Relaxed structures from a DFT study of the reaction SiCl4(g) → SiCl3* + Cl* (dissociative adsorption) at two neighbouring atoms of a step's edge (bare Si and bare Si) on otherwise H-covered 4H-SiC(000-1) with bilayer steps

They can include metastable forms and reference structures, such as a clean host or a free molecule. Learned potentials proposed many of the starting structures, and made any amorphous part.

A slab (C80Cl4H70Si81), relaxed in r2SCAN+rVV10 with the first 96 atoms held:
235
Lattice="12.2996 0 0 0 21.3035 0 0 0 25" pbc="T T F"
H 0 0 6
H 3.075 0 6
H 6.15 0 6
H 9.225 0 6
H 1.537 2.663 6
H 4.612 2.663 6
H 7.687 2.663 6
H 10.762 2.663 6
H 0 5.326 6
H 3.075 5.326 6
H 6.15 5.326 6
H 9.225 5.326 6
H 1.537 7.989 6
H 4.612 7.989 6
H 7.687 7.989 6
H 10.762 7.989 6
H 0 10.652 6
H 3.075 10.652 6
H 6.15 10.652 6
H 9.225 10.652 6
H 1.537 13.315 6
H 4.612 13.315 6
H 7.687 13.315 6
H 10.762 13.315 6
H 0 15.978 6
H 3.075 15.978 6
H 6.15 15.978 6
H 9.225 15.978 6
H 1.537 18.641 6
H 4.612 18.641 6
H 7.687 18.641 6
H 10.762 18.641 6
Si 0 0 7.49
Si 3.075 0 7.49
Si 6.15 0 7.49
Si 9.225 0 7.49
Si 1.537 2.663 7.49
Si 4.612 2.663 7.49
Si 7.687 2.663 7.49
Si 10.762 2.663 7.49
Si 0 5.326 7.49
Si 3.075 5.326 7.49
Si 6.15 5.326 7.49
Si 9.225 5.326 7.49
Si 1.537 7.989 7.49
Si 4.612 7.989 7.49
Si 7.687 7.989 7.49
Si 10.762 7.989 7.49
Si 0 10.652 7.49
Si 3.075 10.652 7.49
Si 6.15 10.652 7.49
Si 9.225 10.652 7.49
Si 1.537 13.315 7.49
Si 4.612 13.315 7.49
Si 7.687 13.315 7.49
Si 10.762 13.315 7.49
Si 0 15.978 7.49
Si 3.075 15.978 7.49
Si 6.15 15.978 7.49
Si 9.225 15.978 7.49
Si 1.537 18.641 7.49
Si 4.612 18.641 7.49
Si 7.687 18.641 7.49
Si 10.762 18.641 7.49
C 0 1.775 8.117
C 3.075 1.775 8.117
C 6.15 1.775 8.117
C 9.225 1.775 8.117
C 1.537 4.438 8.117
C 4.612 4.438 8.117
C 7.687 4.438 8.117
C 10.762 4.438 8.117
C 0 7.101 8.117
C 3.075 7.101 8.117
C 6.15 7.101 8.117
C 9.225 7.101 8.117
C 1.537 9.764 8.117
C 4.612 9.764 8.117
C 7.687 9.764 8.117
C 10.762 9.764 8.117
C 0 12.427 8.117
C 3.075 12.427 8.117
C 6.15 12.427 8.117
C 9.225 12.427 8.117
C 1.537 15.09 8.117
C 4.612 15.09 8.117
C 7.687 15.09 8.117
C 10.762 15.09 8.117
C 0 17.753 8.117
C 3.075 17.753 8.117
C 6.15 17.753 8.117
C 9.225 17.753 8.117
C 1.537 20.416 8.117
C 4.612 20.416 8.117
C 7.687 20.416 8.117
C 10.762 20.416 8.117
Si 0 1.779 10.002
Si 3.075 1.78 10.003
Si 6.149 1.78 10.002
Si 9.224 1.779 10.002
Si 1.538 4.442 10
Si 4.612 4.443 10
Si 7.686 4.443 10.001
Si 10.762 4.442 9.998
Si 0 7.103 10
Si 3.075 7.105 10
Si 6.15 7.106 9.999
Si 9.224 7.104 9.999
Si 1.534 9.763 9.997
Si 4.613 9.764 9.996
Si 7.69 9.763 9.998
Si 10.762 9.76 10
Si -0.001 12.422 9.999
Si 3.074 12.42 10
Si 6.15 12.42 9.999
Si 9.225 12.422 9.999
Si 1.538 15.087 10.008
Si 4.612 15.087 10.008
Si 7.687 15.087 10.008
Si 10.762 15.089 10.008
Si 0 17.746 10.014
Si 3.075 17.746 10.014
Si 6.15 17.746 10.014
Si 9.224 17.746 10.014
Si 1.538 20.422 9.986
Si 4.612 20.422 9.986
Si 7.687 20.422 9.986
Si 10.762 20.422 9.986
C 1.538 0.889 10.591
C 4.612 0.889 10.591
C 7.687 0.889 10.591
C 10.762 0.889 10.591
C 0 3.555 10.591
C 3.075 3.556 10.592
C 6.148 3.555 10.591
C 9.224 3.555 10.592
C 1.539 6.218 10.584
C 4.613 6.221 10.584
C 7.686 6.219 10.58
C 10.762 6.216 10.583
C 0 8.873 10.633
C 3.074 8.882 10.62
C 6.151 8.882 10.622
C 9.225 8.874 10.632
C 1.536 11.532 10.632
C 4.612 11.531 10.634
C 7.689 11.533 10.631
C 10.762 11.532 10.63
C 0 14.194 10.629
C 3.075 14.192 10.629
C 6.15 14.192 10.629
C 9.225 14.194 10.629
C 0 19.537 10.567
C 3.075 19.536 10.568
C 6.15 19.536 10.568
C 9.224 19.536 10.567
C 1.538 16.865 10.664
C 4.612 16.864 10.664
C 7.687 16.865 10.664
C 10.762 16.866 10.664
H 1.537 0.884 11.692
H 4.613 0.884 11.692
H 7.686 0.885 11.692
H 10.762 0.883 11.692
H 0 3.559 11.693
H 3.076 3.559 11.694
H 6.145 3.557 11.692
H 9.228 3.556 11.693
H 1.546 6.21 11.685
H 4.617 6.219 11.685
H 7.679 6.218 11.68
H 10.76 6.2 11.682
H 0 19.584 11.661
H 3.075 19.583 11.661
H 6.15 19.583 11.662
H 9.225 19.584 11.661
Si 3.063 8.867 12.499
Si 6.162 8.862 12.502
Si 9.228 8.862 12.514
Si 12.294 8.863 12.513
Si 1.536 11.514 12.521
Si 4.613 11.501 12.521
Si 7.688 11.513 12.519
Si 10.762 11.515 12.521
Si 0 14.172 12.517
Si 3.076 14.166 12.517
Si 6.149 14.166 12.517
Si 9.225 14.172 12.517
Si 1.538 16.838 12.565
Si 4.612 16.837 12.565
Si 7.686 16.839 12.565
Si 10.762 16.841 12.564
H 9.233 7.461 13.037
H 12.289 7.461 13.037
C 1.527 9.731 13.127
C 4.613 9.703 13.133
C 7.696 9.733 13.125
C 10.761 9.735 13.121
C -0.001 12.397 13.118
C 3.077 12.387 13.12
C 6.149 12.387 13.12
C 9.225 12.397 13.117
C 1.539 15.044 13.115
C 4.612 15.043 13.116
C 7.686 15.045 13.115
C 10.762 15.049 13.115
C 0.001 17.597 13.314
C 3.075 17.595 13.314
C 6.149 17.595 13.314
C 9.224 17.597 13.314
H 0.004 18.687 13.302
H 3.076 18.686 13.302
H 6.148 18.686 13.302
H 9.221 18.687 13.302
Cl 7.432 4.758 14.123
H 1.531 9.732 14.226
H 4.615 9.711 14.231
H 7.692 9.735 14.223
H 10.761 9.735 14.22
H -0.001 12.405 14.218
H 3.075 12.4 14.22
H 6.151 12.399 14.22
H 9.224 12.405 14.218
H 1.538 15.034 14.216
H 4.612 15.033 14.217
H 7.687 15.034 14.216
H 10.762 15.037 14.216
H 0 17.296 14.37
H 3.075 17.295 14.371
H 6.149 17.295 14.371
H 9.224 17.296 14.37
Cl 4.356 5.939 14.541
Si 6.149 5.632 15.42
Cl 6.916 7.396 16.054
Cl 5.91 4.413 17.023

A slab (C80Cl4H70Si81, net moment 2 μB), relaxed in r2SCAN+rVV10 with the first 96 atoms held:
235
Lattice="12.2996 0 0 0 21.3035 0 0 0 25" pbc="T T F"
H 0 0 6
H 3.075 0 6
H 6.15 0 6
H 9.225 0 6
H 1.537 2.663 6
H 4.612 2.663 6
H 7.687 2.663 6
H 10.762 2.663 6
H 0 5.326 6
H 3.075 5.326 6
H 6.15 5.326 6
H 9.225 5.326 6
H 1.537 7.989 6
H 4.612 7.989 6
H 7.687 7.989 6
H 10.762 7.989 6
H 0 10.652 6
H 3.075 10.652 6
H 6.15 10.652 6
H 9.225 10.652 6
H 1.537 13.315 6
H 4.612 13.315 6
H 7.687 13.315 6
H 10.762 13.315 6
H 0 15.978 6
H 3.075 15.978 6
H 6.15 15.978 6
H 9.225 15.978 6
H 1.537 18.641 6
H 4.612 18.641 6
H 7.687 18.641 6
H 10.762 18.641 6
Si 0 0 7.49
Si 3.075 0 7.49
Si 6.15 0 7.49
Si 9.225 0 7.49
Si 1.537 2.663 7.49
Si 4.612 2.663 7.49
Si 7.687 2.663 7.49
Si 10.762 2.663 7.49
Si 0 5.326 7.49
Si 3.075 5.326 7.49
Si 6.15 5.326 7.49
Si 9.225 5.326 7.49
Si 1.537 7.989 7.49
Si 4.612 7.989 7.49
Si 7.687 7.989 7.49
Si 10.762 7.989 7.49
Si 0 10.652 7.49
Si 3.075 10.652 7.49
Si 6.15 10.652 7.49
Si 9.225 10.652 7.49
Si 1.537 13.315 7.49
Si 4.612 13.315 7.49
Si 7.687 13.315 7.49
Si 10.762 13.315 7.49
Si 0 15.978 7.49
Si 3.075 15.978 7.49
Si 6.15 15.978 7.49
Si 9.225 15.978 7.49
Si 1.537 18.641 7.49
Si 4.612 18.641 7.49
Si 7.687 18.641 7.49
Si 10.762 18.641 7.49
C 0 1.775 8.117
C 3.075 1.775 8.117
C 6.15 1.775 8.117
C 9.225 1.775 8.117
C 1.537 4.438 8.117
C 4.612 4.438 8.117
C 7.687 4.438 8.117
C 10.762 4.438 8.117
C 0 7.101 8.117
C 3.075 7.101 8.117
C 6.15 7.101 8.117
C 9.225 7.101 8.117
C 1.537 9.764 8.117
C 4.612 9.764 8.117
C 7.687 9.764 8.117
C 10.762 9.764 8.117
C 0 12.427 8.117
C 3.075 12.427 8.117
C 6.15 12.427 8.117
C 9.225 12.427 8.117
C 1.537 15.09 8.117
C 4.612 15.09 8.117
C 7.687 15.09 8.117
C 10.762 15.09 8.117
C 0 17.753 8.117
C 3.075 17.753 8.117
C 6.15 17.753 8.117
C 9.225 17.753 8.117
C 1.537 20.416 8.117
C 4.612 20.416 8.117
C 7.687 20.416 8.117
C 10.762 20.416 8.117
Si 0 1.779 10.002
Si 3.075 1.78 10.002
Si 6.149 1.779 10.003
Si 9.225 1.779 10.002
Si 1.539 4.443 10.001
Si 4.612 4.443 10
Si 7.687 4.442 10
Si 10.762 4.441 9.998
Si 0 7.104 9.999
Si 3.075 7.106 9.998
Si 6.149 7.105 10
Si 9.224 7.103 10
Si 1.535 9.762 9.998
Si 4.613 9.765 9.996
Si 7.69 9.762 9.998
Si 10.762 9.76 10
Si -0.001 12.421 9.999
Si 3.074 12.42 9.999
Si 6.151 12.42 9.999
Si 9.225 12.421 9.999
Si 1.537 15.088 10.008
Si 4.612 15.087 10.008
Si 7.687 15.088 10.008
Si 10.762 15.088 10.008
Si 0 17.746 10.014
Si 3.075 17.746 10.014
Si 6.15 17.746 10.014
Si 9.225 17.746 10.014
Si 1.538 20.423 9.986
Si 4.612 20.422 9.986
Si 7.687 20.422 9.986
Si 10.762 20.422 9.986
C 1.538 0.889 10.591
C 4.612 0.889 10.591
C 7.687 0.889 10.591
C 10.762 0.889 10.591
C 0 3.555 10.592
C 3.076 3.555 10.592
C 6.149 3.555 10.592
C 9.225 3.555 10.592
C 1.539 6.22 10.581
C 4.611 6.22 10.581
C 7.685 6.218 10.584
C 10.762 6.216 10.583
C 0 8.874 10.632
C 3.075 8.881 10.621
C 6.15 8.881 10.622
C 9.225 8.873 10.633
C 1.537 11.532 10.631
C 4.612 11.532 10.634
C 7.688 11.532 10.632
C 10.762 11.532 10.631
C 0 14.193 10.629
C 3.075 14.192 10.629
C 6.15 14.192 10.629
C 9.225 14.193 10.629
C 0 19.537 10.567
C 3.075 19.536 10.568
C 6.15 19.536 10.568
C 9.225 19.536 10.567
C 1.537 16.865 10.664
C 4.612 16.865 10.664
C 7.687 16.865 10.664
C 10.762 16.866 10.664
H 1.538 0.884 11.692
H 4.612 0.884 11.692
H 7.687 0.883 11.692
H 10.762 0.884 11.692
H 3.077 3.558 11.694
H 6.148 3.558 11.694
H 9.225 3.559 11.693
H 12.297 3.555 11.693
H 1.547 6.217 11.681
H 4.608 6.222 11.682
H 7.678 6.21 11.685
H 10.763 6.199 11.682
H 0 19.584 11.661
H 3.075 19.584 11.661
H 6.15 19.584 11.661
H 9.225 19.584 11.661
Si 3.073 8.863 12.5
Si 6.152 8.863 12.502
Si 9.229 8.861 12.513
Si 12.295 8.861 12.512
Si 1.538 11.511 12.52
Si 4.612 11.511 12.521
Si 7.687 11.511 12.521
Si 10.762 11.513 12.521
Si 0 14.17 12.517
Si 3.075 14.169 12.517
Si 6.15 14.169 12.517
Si 9.225 14.17 12.517
Si 1.538 16.839 12.565
Si 4.612 16.839 12.565
Si 7.687 16.839 12.565
Si 10.762 16.84 12.565
H 9.238 7.459 13.036
H 12.289 7.46 13.035
C 1.532 9.726 13.125
C 4.612 9.721 13.134
C 7.693 9.726 13.127
C 10.763 9.734 13.121
C 0 12.394 13.118
C 3.074 12.391 13.12
C 6.15 12.391 13.12
C 9.225 12.395 13.118
C 1.538 15.046 13.115
C 4.612 15.045 13.116
C 7.687 15.046 13.115
C 10.762 15.047 13.115
C 0 17.597 13.314
C 3.075 17.596 13.314
C 6.149 17.596 13.314
C 9.224 17.597 13.314
H 0.001 18.687 13.302
H 3.076 18.687 13.301
H 6.149 18.687 13.301
H 9.224 18.687 13.301
Cl 1.601 4.799 14.153
H 1.534 9.729 14.224
H 4.611 9.721 14.231
H 7.691 9.729 14.225
H 10.764 9.734 14.221
H 0 12.403 14.219
H 3.074 12.402 14.22
H 6.151 12.402 14.22
H 9.225 12.403 14.219
H 1.537 15.035 14.216
H 4.613 15.034 14.216
H 7.687 15.035 14.216
H 10.762 15.035 14.216
Cl 4.853 5.401 14.374
H 0 17.296 14.37
H 3.075 17.296 14.371
H 6.15 17.296 14.371
H 9.225 17.296 14.37
Si 3.089 5.455 15.355
Cl 2.696 7.344 15.97
Cl 3.196 4.251 16.981
